Relaxed structures from a DFT study of Cl on O's site in amorphous In-Ga-Zn oxide (In:Ga:Zn = 5:1:6)

They can include metastable forms and reference structures, such as a clean host or a free molecule. Learned potentials proposed many of the starting structures, and made any amorphous part.

A periodic cell (ClGa6In30O89Zn36, charge +1), relaxed in r2SCAN:
162
Lattice="12.7773 0 0 0 12.7773 0 0 0 12.7773" pbc="T T T"
In 1.998 4.615 0.04
O 11.813 8.296 0.106
Zn 5.072 8.679 0.079
O 12.544 4.005 0.177
O 7.619 0.12 0.304
In 1.171 8.502 0.412
Zn 4.238 11.995 0.368
O 9.596 9.798 0.471
Zn 9.124 11.629 0.602
In 8.398 5.205 0.683
O 4.29 4.085 0.807
O 7.929 7.171 0.888
Zn 5.078 2.335 1.113
O 2.575 12.583 1.345
O 10.198 1.827 1.403
O 10.492 5.495 1.433
Zn 11.723 0.006 1.494
O 12.563 10.947 1.634
O 6.862 2.293 1.681
In 1.993 1.881 1.842
In 11.441 3.377 1.866
O 5.541 8.804 1.947
In 11.169 9.383 1.863
O 5.384 12.014 2.032
Zn 6.898 0.417 2.124
O 1.997 4.187 2.146
O 1.961 9.021 2.222
O 12.758 1.602 2.288
O 10.004 12.115 2.294
In 6.454 6.956 2.405
Ga 3.776 4.748 2.496
O 7.429 5.012 2.541
O 4.461 6.405 2.452
Zn 3.683 8.255 2.582
O 3.88 1.895 2.801
O 12.316 7.561 2.783
Zn 5.949 10.37 3.027
Zn 1.172 10.719 2.962
Ga 11.204 6.135 3.079
Zn 9.675 1.19 3.253
Zn 7.318 3.173 3.265
In 3.679 12.425 3.314
O 11.999 4.512 3.492
O 10.212 9.489 3.701
O 7.95 0.317 3.805
O 4.107 10.391 3.773
Zn 9.05 11.267 3.789
O 9.215 3.186 3.894
Zn 1.101 4.27 3.922
O 1.581 12.375 4.088
Zn 0.094 1.053 4.198
O 7.467 10.134 4.194
O 3.815 4.303 4.272
Zn 8.418 5.341 4.251
O 9.941 6.533 4.329
O 7.239 7.125 4.304
Zn 8.753 8.341 4.286
O 3.058 7.659 4.415
In 0.897 7.797 4.42
O 1.365 2.477 4.629
Ga 4.37 2.532 4.649
O 0.574 9.921 4.728
O 4.746 0.591 4.927
O 11.02 1.075 4.906
O 6.224 2.844 4.89
O 1.351 5.737 5.217
In 6.896 0.857 5.49
In 3.922 9.261 5.469
In 11.309 9.725 5.518
In 3.459 5.895 5.698
In 10.049 3.051 5.76
O 9.595 11.155 5.79
O 12.097 7.854 5.917
In 1.329 11.46 6.075
O 8.18 5.04 6.234
Zn 10.707 6.533 6.176
Ga 1.954 2.239 6.332
In 6.97 7 6.4
O 8.682 8.376 6.371
In 7.579 10.265 6.354
O 3.735 2.65 6.454
O 5.401 5.633 6.474
O 3.242 10.874 6.515
Zn 4.328 12.416 6.544
Zn 6.686 3.799 6.602
O 11.151 4.6 6.592
Zn 0.243 5.046 6.636
O 5.733 8.834 6.588
O 8.088 2.069 6.77
O 6.448 12.017 6.783
In 10.598 12.699 6.755
O 1.536 0.584 6.995
O 3.041 7.901 6.975
O 12.126 11.194 6.954
O 10.665 1.952 7.5
O 1.012 3.369 7.452
O 3.062 5.455 7.954
Zn 8.912 5.31 8.066
O 10.266 6.739 8.103
Zn 4.533 2.284 8.287
Ga 2.018 7.102 8.28
O 4.356 0.348 8.359
Zn 4.988 5.295 8.404
O 0.573 6.003 8.351
In 4.571 8.514 8.364
O 7.928 10.105 8.447
O 5.944 3.599 8.542
In 12.207 2.623 8.588
O 7.527 6.753 8.597
In 8.971 8.288 8.618
Zn 5.817 11.854 8.663
O 9.644 12.694 8.727
In 8.774 1.807 8.763
Zn 12.598 10.568 8.818
O 1.634 11.038 8.831
In 2.169 0.293 9.025
O 8.864 3.843 9.274
In 2.025 4.199 9.282
Zn 11.715 6.292 9.31
O 4.719 10.31 9.314
O 4.978 6.851 9.535
O 2.977 2.316 9.559
O 2.681 8.226 9.637
O 0.196 0.998 9.665
Cl 12.567 8.407 9.777
In 8.923 11.131 9.98
O 0.127 3.82 10.122
O 11.201 10.834 10.111
Zn 7.101 3.776 10.323
Zn 6.7 6.899 10.432
O 6.825 11.869 10.392
In 2.827 10.37 10.475
In 11.379 0.03 10.634
O 7.526 1.824 10.633
O 9.255 9.009 10.609
O 10.722 2.143 10.845
Zn 10.169 4.072 10.773
Zn 3.363 6.89 10.827
O 10.791 5.85 10.919
Zn 5.942 10.188 10.856
O 2.985 4.976 10.996
O 2.621 12.505 11.074
Zn 3.326 1.554 11.357
O 6.677 5.236 11.507
O 6.61 8.545 11.511
Zn 11.005 9.35 11.458
Ga 6.589 0.502 11.573
O 9.583 12.432 11.611
In 0.06 2.34 11.66
O 1.413 10.107 11.969
O 4.409 10.389 12.104
O 4.971 1.035 12.304
O 8.956 3.733 12.257
O 12.515 0.356 12.437
In 9.091 1.683 12.408
Zn 4.995 5.419 12.389
Zn 8.342 8.573 12.416
O 2.03 2.447 12.543
O 4.063 7.099 12.563
In 11.837 6.111 12.656
O 1.105 6.496 12.7
Zn 1.305 11.916 12.669

A periodic cell (ClGa6In30O89Zn36, charge +1), relaxed in HSE06:
162
Lattice="12.7773 0 0 0 12.7773 0 0 0 12.7773" pbc="T T T"
In 1.989 4.618 0.049
O 11.808 8.301 0.107
Zn 5.087 8.668 0.078
O 12.563 4.007 0.164
O 7.646 0.166 0.299
In 1.157 8.519 0.411
Zn 4.264 11.987 0.368
O 9.578 9.793 0.496
Zn 9.138 11.636 0.597
In 8.456 5.191 0.733
O 4.282 4.074 0.816
O 7.904 7.131 0.863
Zn 5.072 2.324 1.105
O 2.594 12.584 1.342
O 10.171 1.914 1.425
O 10.525 5.512 1.419
Zn 11.76 12.744 1.514
O 6.825 2.288 1.731
O 12.552 10.91 1.665
In 2.001 1.867 1.827
In 11.5 3.378 1.851
In 11.16 9.368 1.863
O 5.535 8.774 1.956
O 5.396 12.005 2.033
Zn 6.906 0.414 2.129
O 1.996 4.173 2.142
O 1.999 9.034 2.178
O 12.772 1.594 2.279
O 10.009 12.159 2.283
In 6.46 6.938 2.406
Ga 3.771 4.726 2.503
O 4.477 6.371 2.479
O 7.455 5.013 2.553
Zn 3.674 8.202 2.575
O 3.857 1.887 2.812
O 12.324 7.57 2.808
Zn 5.939 10.345 3.033
Zn 1.193 10.69 2.962
Ga 11.217 6.137 3.077
Zn 9.666 1.227 3.248
Zn 7.31 3.182 3.289
In 3.695 12.425 3.309
O 12.014 4.517 3.466
O 10.22 9.506 3.698
O 7.959 0.33 3.818
O 4.117 10.412 3.8
Zn 9.066 11.287 3.79
Zn 1.111 4.271 3.929
O 9.192 3.212 3.952
O 1.587 12.371 4.079
Zn 0.097 1.058 4.193
O 7.477 10.153 4.194
O 3.787 4.291 4.281
Zn 8.437 5.345 4.276
O 9.947 6.551 4.307
O 7.24 7.135 4.292
Zn 8.749 8.36 4.292
O 3.025 7.669 4.422
In 0.872 7.79 4.461
O 1.335 2.483 4.655
Ga 4.361 2.522 4.656
O 0.586 9.915 4.735
O 4.759 0.585 4.918
O 11.021 1.083 4.919
O 6.208 2.84 4.912
O 1.338 5.739 5.232
In 6.901 0.863 5.49
In 3.896 9.263 5.468
In 11.321 9.749 5.5
In 3.437 5.906 5.689
In 10.09 3.029 5.764
O 9.614 11.157 5.791
O 12.071 7.882 5.925
In 1.329 11.478 6.052
Zn 10.682 6.553 6.171
Ga 1.94 2.231 6.341
O 8.132 5.091 6.252
In 7.579 10.276 6.342
O 3.718 2.617 6.447
In 6.942 7.018 6.38
O 8.643 8.386 6.37
O 11.133 4.624 6.541
O 5.36 5.679 6.458
O 3.22 10.877 6.504
Zn 4.341 12.397 6.531
Zn 6.691 3.802 6.602
O 5.702 8.846 6.58
Zn 0.23 5.037 6.663
O 8.109 2.06 6.762
O 6.456 12.024 6.774
In 10.597 12.698 6.759
O 12.137 11.212 6.935
O 1.513 0.582 7.01
O 3.018 7.896 6.977
O 10.693 1.95 7.509
O 1.004 3.359 7.461
O 3.039 5.439 7.963
Zn 8.882 5.332 8.073
O 10.237 6.764 8.104
O 4.355 0.335 8.348
Zn 4.521 2.276 8.274
Ga 2.017 7.085 8.29
In 4.546 8.514 8.348
Zn 4.976 5.3 8.379
O 0.559 6.011 8.364
O 7.95 10.131 8.427
O 5.932 3.598 8.511
In 12.252 2.549 8.595
O 7.505 6.778 8.591
In 8.935 8.301 8.611
In 8.776 1.812 8.743
Zn 5.818 11.845 8.664
O 9.634 12.709 8.709
Zn 12.608 10.584 8.803
O 1.647 11.035 8.855
In 2.188 0.273 9.023
O 8.882 3.837 9.261
In 2.016 4.186 9.291
Zn 11.691 6.331 9.297
O 4.716 10.293 9.31
O 4.958 6.861 9.505
O 2.972 2.306 9.552
O 2.67 8.213 9.641
O 0.203 0.95 9.688
Cl 12.571 8.424 9.784
In 8.937 11.146 9.96
O 0.136 3.763 10.111
O 11.208 10.852 10.099
Zn 7.109 3.763 10.31
Zn 6.668 6.898 10.426
O 6.834 11.865 10.395
In 2.833 10.355 10.477
O 7.546 1.816 10.605
O 9.251 9.031 10.592
In 11.39 0.021 10.68
Zn 10.16 4.064 10.781
Zn 3.376 6.878 10.827
O 10.745 2.133 10.913
O 10.826 5.829 10.922
Zn 5.937 10.189 10.852
O 2.935 4.976 11.002
O 2.644 12.499 11.065
Zn 3.334 1.55 11.353
O 6.627 5.221 11.444
Zn 11.001 9.346 11.437
O 6.617 8.55 11.505
Ga 6.618 0.509 11.562
O 9.582 12.429 11.603
In 0.074 2.331 11.669
O 1.422 10.107 11.965
O 4.41 10.378 12.1
O 8.901 3.742 12.242
O 4.994 1.031 12.288
In 9.117 1.699 12.417
Zn 5 5.395 12.396
Zn 8.339 8.567 12.42
O 12.534 0.349 12.455
O 2.034 2.443 12.546
In 11.856 6.122 12.645
O 4.086 7.082 12.559
Zn 1.35 11.929 12.637
O 1.106 6.505 12.747

A periodic cell (Ga6In30O90Zn36), relaxed in r2SCAN:
162
Lattice="12.7773 0 0 0 12.7773 0 0 0 12.7773" pbc="T T T"
O 12.524 4.021 0.138
In 1.961 4.624 0.059
Zn 5.149 8.666 0.073
O 7.649 0.168 0.284
Zn 4.276 12.027 0.364
In 1.088 8.544 0.556
Zn 9.073 11.597 0.618
In 8.385 5.17 0.665
O 4.317 4.094 0.836
O 7.786 7.093 0.771
O 9.249 9.729 0.803
Zn 5.098 2.34 1.121
O 10.223 1.786 1.374
O 10.463 5.56 1.386
O 2.603 12.575 1.353
Zn 11.714 0.02 1.461
O 12.565 10.905 1.632
O 6.872 2.305 1.713
In 11.405 3.381 1.829
In 11.058 9.435 1.799
In 2.004 1.878 1.86
O 5.553 8.798 1.958
O 5.421 11.983 2.033
Zn 6.92 0.42 2.119
O 2.002 4.192 2.154
O 12.762 1.617 2.264
O 10.046 12.079 2.281
In 6.428 6.929 2.388
O 1.925 8.924 2.397
Ga 3.775 4.752 2.516
O 7.478 5.013 2.574
O 4.425 6.423 2.556
O 12.269 7.628 2.706
Zn 3.737 8.317 2.741
O 3.9 1.861 2.779
Ga 11.172 6.19 3.03
Zn 1.126 10.725 3
Zn 5.97 10.346 3.059
Zn 9.756 1.141 3.285
Zn 7.439 3.156 3.281
In 3.703 12.363 3.305
O 11.977 4.568 3.403
O 10.227 9.509 3.738
O 7.992 0.277 3.786
O 4.099 10.313 3.794
Zn 9.072 11.258 3.805
O 9.325 3.065 3.87
Zn 1.035 4.272 3.908
O 1.602 12.399 4.056
Zn 0.089 1.063 4.174
O 3.856 4.236 4.277
Zn 8.361 5.449 4.29
O 9.931 6.583 4.311
O 7.21 7.157 4.309
Zn 8.726 8.397 4.309
O 7.46 10.147 4.256
In 0.934 7.818 4.365
O 1.363 2.486 4.587
Ga 4.442 2.464 4.592
O 3.126 7.659 4.62
O 4.883 0.526 4.822
O 0.615 9.941 4.763
O 11.078 0.934 4.884
O 6.288 2.816 4.885
O 1.335 5.761 5.134
In 6.976 0.832 5.486
In 11.347 9.739 5.517
In 3.776 9.359 5.617
In 3.452 5.792 5.71
In 9.952 3.196 5.828
O 9.583 11.154 5.839
O 12.134 7.853 5.89
Zn 10.745 6.53 6.136
In 1.293 11.572 6.059
O 8.352 4.838 6.188
Ga 1.942 2.278 6.299
O 3.767 2.382 6.381
O 5.509 5.6 6.399
In 6.841 7.143 6.412
O 8.572 8.397 6.395
In 7.594 10.329 6.413
O 3.23 11.116 6.471
Zn 4.346 12.641 6.545
Zn 6.707 3.795 6.579
O 11.255 4.661 6.554
Zn 0.334 5.215 6.704
O 5.557 8.843 6.708
In 10.622 12.72 6.746
O 8.141 2.003 6.801
O 6.462 12.053 6.837
O 12.138 11.202 6.931
O 1.386 0.679 7.038
O 2.605 8.242 7.222
O 1.036 3.458 7.385
O 10.703 1.99 7.463
O 3.218 5.12 7.697
Zn 8.907 5.335 8.045
O 10.247 6.773 8.056
Zn 4.474 2.364 8.303
Zn 5.017 5.292 8.346
O 4.345 0.395 8.416
In 12.31 2.595 8.507
O 5.983 3.58 8.496
O 0.716 6.12 8.466
In 4.313 8.502 8.453
O 7.957 10.103 8.507
O 7.483 6.721 8.565
Ga 1.36 7.877 8.552
In 8.928 8.264 8.644
Zn 12.643 10.436 8.733
Zn 5.766 11.855 8.685
In 8.876 1.802 8.793
O 9.743 12.685 8.766
O 1.653 11.04 8.898
In 2.18 0.299 9.031
In 2.019 4.378 9.217
O 12.508 8.505 9.245
O 8.912 3.861 9.254
Zn 11.755 6.557 9.26
O 4.685 10.316 9.34
O 4.867 6.819 9.511
O 2.929 2.385 9.551
O 0.226 1.006 9.688
O 2.578 8.347 9.92
O 11.284 10.795 10.047
In 9.004 11.088 10.017
O 0.136 3.81 10.07
Zn 7.114 3.754 10.224
Zn 6.607 6.876 10.406
O 6.85 11.875 10.388
O 7.583 1.827 10.631
O 9.416 8.941 10.623
In 2.836 10.429 10.593
In 11.424 12.762 10.61
Zn 10.258 4.115 10.72
O 10.715 2.113 10.804
O 10.872 5.924 10.841
Zn 5.961 10.188 10.826
Zn 3.286 6.886 10.898
O 2.954 4.979 11.023
Zn 11.406 9.092 10.991
O 2.634 12.547 11.116
Zn 3.334 1.619 11.334
O 6.67 5.175 11.422
O 6.663 8.544 11.427
Ga 6.609 0.514 11.553
In 0.085 2.345 11.608
O 9.648 12.348 11.641
O 1.405 10.118 12.077
O 4.465 10.397 12.138
O 4.991 1.067 12.284
O 9.1 3.753 12.262
Zn 5.009 5.353 12.339
O 12.526 0.367 12.428
In 9.149 1.677 12.36
Zn 8.4 8.528 12.365
O 2.031 2.457 12.561
In 11.833 6.138 12.632
O 4.185 7.064 12.556
O 1.106 6.542 12.749
O 11.772 8.35 12.747
Zn 1.307 11.949 12.705

A periodic cell (ClGa6In30O89Zn36, charge -1), relaxed in r2SCAN:
162
Lattice="12.7773 0 0 0 12.7773 0 0 0 12.7773" pbc="T T T"
In 1.814 4.731 0.032
Zn 5.045 8.711 0.02
O 12.417 4.019 0.054
O 7.647 0.151 0.227
O 11.527 8.515 0.276
Zn 4.259 12.042 0.309
O 0.868 6.558 0.456
In 0.892 8.669 0.608
Zn 8.973 11.5 0.608
O 4.276 4.07 0.694
O 7.716 6.964 0.719
In 8.389 5.066 0.792
Zn 5.139 2.387 1.03
O 8.994 9.662 1.032
O 2.612 12.628 1.298
O 10.256 1.723 1.437
Zn 11.761 12.763 1.406
O 10.429 5.533 1.488
In 2.044 1.92 1.748
O 6.901 2.369 1.658
O 12.668 10.848 1.719
In 11.46 3.356 1.829
O 5.583 8.789 1.887
O 5.43 11.985 1.948
Zn 6.869 0.472 2.049
In 10.908 9.671 2.007
O 2.035 4.161 2.096
O 0.035 1.584 2.191
O 4.524 6.338 2.2
O 10.124 11.86 2.202
Ga 3.834 4.685 2.432
In 6.49 6.953 2.422
O 1.962 8.839 2.371
Zn 3.779 8.203 2.531
O 3.948 1.876 2.709
O 7.479 4.998 2.687
O 12.194 7.72 2.888
Zn 5.985 10.351 2.995
Ga 11.199 6.198 3.106
Zn 1.232 10.63 3.09
Zn 9.834 1.155 3.322
Zn 7.473 3.091 3.309
In 3.726 12.395 3.258
O 12.025 4.565 3.407
O 8.007 0.4 3.617
O 4.108 10.344 3.695
Zn 1.088 4.191 3.843
O 9.367 3.076 3.927
Zn 9.018 11.384 3.883
Zn 0.183 0.911 4.088
O 10.288 9.681 4.073
O 1.663 12.286 4.124
O 4.029 4.244 4.197
In 1.148 7.641 4.166
O 7.454 10.164 4.242
Zn 8.371 5.479 4.343
O 7.264 7.215 4.336
O 9.965 6.575 4.42
O 3.352 7.538 4.392
Zn 8.757 8.49 4.415
O 1.404 2.403 4.465
Ga 4.545 2.43 4.535
O 11.168 0.724 4.742
O 4.963 0.488 4.752
O 6.372 2.743 4.912
O 0.937 9.72 4.872
O 1.515 5.665 5.016
In 3.806 9.296 5.446
In 7.148 0.693 5.516
In 11.731 9.374 5.542
In 3.566 5.782 5.713
O 12.365 7.449 5.84
In 9.831 3.24 5.91
O 8.874 11.89 5.867
Ga 1.944 2.252 6.191
Zn 10.726 6.429 6.249
In 1.357 11.488 6.206
O 3.765 2.328 6.27
O 8.375 4.901 6.265
O 5.599 5.618 6.423
Zn 0.369 5.314 6.54
In 6.926 7.163 6.46
O 8.645 8.462 6.455
In 7.448 10.351 6.463
O 3.32 10.995 6.495
Zn 4.34 12.624 6.478
Zn 6.722 3.747 6.613
O 5.651 8.899 6.617
In 10.612 12.657 6.643
O 11.298 4.532 6.726
O 12.024 11.087 6.754
O 8.067 2.072 6.869
O 2.868 7.929 6.94
O 6.299 12.079 6.902
O 1.318 0.689 6.963
O 1.067 3.489 7.24
O 10.642 1.889 7.361
O 3.327 4.911 7.64
Ga 1.299 8.036 8.05
Zn 4.358 2.48 8.211
Zn 8.895 5.365 8.174
O 10.357 6.742 8.177
In 12.216 2.764 8.256
O 0.737 6.215 8.268
In 4.347 8.581 8.321
O 4.2 0.494 8.356
Zn 5.052 5.321 8.371
O 5.951 3.58 8.507
O 7.967 10.071 8.517
O 7.545 6.786 8.611
Zn 12.729 10.094 8.58
In 9.036 8.288 8.707
Zn 5.605 11.997 8.729
In 8.873 1.756 8.807
O 1.538 11.201 8.79
O 9.816 12.658 8.826
In 2.081 0.444 8.997
In 1.939 4.468 9.103
O 8.877 3.82 9.268
O 4.657 10.371 9.292
Zn 11.813 5.991 9.37
O 4.858 6.899 9.431
O 2.842 2.497 9.538
O 0.122 1.206 9.599
O 2.572 8.484 9.572
O 12.665 4.021 9.85
O 11.437 10.653 9.931
In 8.903 11.126 10.014
Zn 7.041 3.718 10.246
Zn 6.564 6.888 10.407
O 6.795 11.891 10.361
In 2.76 10.473 10.472
In 11.457 12.675 10.473
O 7.568 1.798 10.59
Cl 0.019 7.808 10.582
Zn 3.179 7.029 10.682
O 9.309 9.043 10.729
Zn 10.096 4.023 10.835
Zn 5.916 10.176 10.768
O 10.631 2.056 10.861
O 2.581 5.21 10.941
O 10.613 5.828 10.968
O 2.587 12.603 11.041
Zn 3.288 1.686 11.296
Zn 11.163 9.32 11.319
O 6.511 5.175 11.353
O 6.599 8.552 11.44
Ga 6.577 0.536 11.518
In 12.764 2.405 11.469
O 9.73 12.185 11.662
O 1.424 10.157 12.07
O 4.413 10.44 12.06
O 4.96 1.094 12.227
O 12.503 0.348 12.326
O 8.922 3.625 12.339
In 9.182 1.572 12.409
O 1.934 2.537 12.45
Zn 4.956 5.539 12.422
O 4 7.185 12.389
Zn 8.284 8.514 12.46
Zn 1.33 12.009 12.634
In 11.67 6.248 12.672

A periodic cell (ClGa6In30O89Zn36, charge -1), relaxed in HSE06:
162
Lattice="12.7773 0 0 0 12.7773 0 0 0 12.7773" pbc="T T T"
O 12.443 4.014 0.047
In 1.81 4.726 0.024
Zn 5.048 8.686 0.019
O 7.67 0.19 0.225
O 11.541 8.517 0.285
Zn 4.277 12.037 0.31
O 0.882 6.559 0.421
In 0.896 8.661 0.613
Zn 8.984 11.513 0.587
O 4.288 4.062 0.708
O 7.714 6.927 0.718
In 8.456 5.063 0.854
Zn 5.147 2.376 1.026
O 9.012 9.669 0.997
O 2.629 12.623 1.301
Zn 11.772 12.752 1.41
O 10.262 1.77 1.455
O 10.467 5.545 1.478
In 2.062 1.908 1.725
O 6.882 2.36 1.704
O 12.654 10.851 1.733
In 11.535 3.34 1.813
O 5.575 8.762 1.895
In 10.902 9.691 1.99
O 5.441 11.979 1.955
Zn 6.883 0.466 2.062
O 2.037 4.151 2.08
O 0.064 1.578 2.179
O 10.12 11.867 2.184
O 4.526 6.321 2.261
Ga 3.831 4.669 2.434
In 6.486 6.929 2.414
O 1.964 8.835 2.363
Zn 3.772 8.175 2.551
O 3.933 1.87 2.715
O 7.505 4.997 2.705
O 12.23 7.68 2.89
Zn 5.978 10.328 2.998
Ga 11.218 6.182 3.113
Zn 1.245 10.623 3.075
Zn 9.832 1.194 3.343
Zn 7.463 3.095 3.341
In 3.74 12.391 3.256
O 12.033 4.543 3.392
O 8.016 0.402 3.638
O 4.112 10.35 3.717
Zn 1.103 4.191 3.842
Zn 9.031 11.393 3.888
O 9.345 3.075 3.985
Zn 0.192 0.916 4.08
O 10.304 9.673 4.053
O 1.675 12.287 4.111
O 3.997 4.227 4.202
In 1.136 7.648 4.188
O 7.464 10.172 4.241
O 7.258 7.219 4.323
Zn 8.374 5.5 4.367
O 9.977 6.574 4.411
O 3.317 7.549 4.418
Zn 8.754 8.498 4.415
O 1.381 2.41 4.494
Ga 4.526 2.419 4.543
O 11.179 0.693 4.727
O 4.955 0.485 4.752
O 6.348 2.733 4.933
O 0.93 9.732 4.859
O 1.497 5.668 5.026
In 7.148 0.697 5.521
In 3.791 9.304 5.457
In 11.739 9.405 5.529
In 3.547 5.779 5.702
O 12.352 7.492 5.84
In 9.822 3.268 5.945
O 8.887 11.891 5.875
Ga 1.929 2.241 6.207
In 1.347 11.502 6.167
O 3.745 2.308 6.271
O 8.357 4.897 6.277
Zn 10.738 6.453 6.252
O 5.571 5.653 6.404
In 6.887 7.195 6.443
O 8.608 8.466 6.445
In 7.455 10.363 6.451
O 3.288 11.001 6.488
Zn 4.337 12.613 6.479
Zn 6.71 3.752 6.608
Zn 0.373 5.29 6.563
O 5.629 8.921 6.62
In 10.614 12.675 6.63
O 11.284 4.561 6.719
O 12.027 11.114 6.729
O 8.077 2.058 6.869
O 2.853 7.956 6.95
O 6.305 12.08 6.891
O 1.322 0.673 6.976
O 1.048 3.468 7.259
O 10.661 1.902 7.351
O 3.295 4.916 7.625
Ga 1.279 8.049 8.05
Zn 4.349 2.46 8.206
Zn 8.877 5.384 8.174
O 10.334 6.765 8.181
In 12.227 2.727 8.286
Zn 5.025 5.325 8.345
O 0.73 6.214 8.28
In 4.316 8.591 8.322
O 4.205 0.478 8.362
O 5.93 3.581 8.473
O 8.016 10.103 8.487
O 7.527 6.81 8.585
Zn 12.726 10.119 8.589
In 9.011 8.298 8.691
Zn 5.612 11.979 8.726
In 8.868 1.758 8.793
O 1.543 11.201 8.846
O 9.832 12.689 8.827
In 2.091 0.422 9.004
In 1.935 4.46 9.105
O 8.891 3.816 9.252
O 4.659 10.36 9.3
Zn 11.806 6.013 9.363
O 4.836 6.91 9.399
O 2.837 2.482 9.53
O 0.124 1.185 9.615
O 2.564 8.486 9.589
O 12.686 3.99 9.852
O 11.42 10.677 9.943
In 8.934 11.135 9.994
Zn 7.033 3.704 10.208
Zn 6.535 6.9 10.378
O 6.812 11.884 10.365
In 2.76 10.46 10.488
In 11.455 12.684 10.494
O 7.574 1.795 10.557
Cl 0.013 7.825 10.586
Zn 3.181 7.022 10.685
O 9.298 9.046 10.705
Zn 10.067 4.026 10.849
Zn 5.912 10.183 10.782
O 10.652 2.073 10.913
O 2.585 5.191 10.94
O 10.647 5.813 10.978
O 2.605 12.597 11.048
Zn 3.299 1.675 11.289
O 6.449 5.167 11.254
Zn 11.145 9.308 11.31
O 6.598 8.548 11.436
Ga 6.606 0.54 11.507
In 0.003 2.4 11.468
O 9.721 12.204 11.645
O 1.444 10.146 12.095
O 4.415 10.426 12.067
O 4.987 1.09 12.215
O 12.511 0.347 12.33
O 8.859 3.638 12.338
In 9.198 1.6 12.431
O 1.944 2.532 12.447
Zn 4.94 5.487 12.367
O 4.015 7.152 12.391
Zn 8.274 8.496 12.46
Zn 1.347 12.009 12.623
In 11.691 6.262 12.666
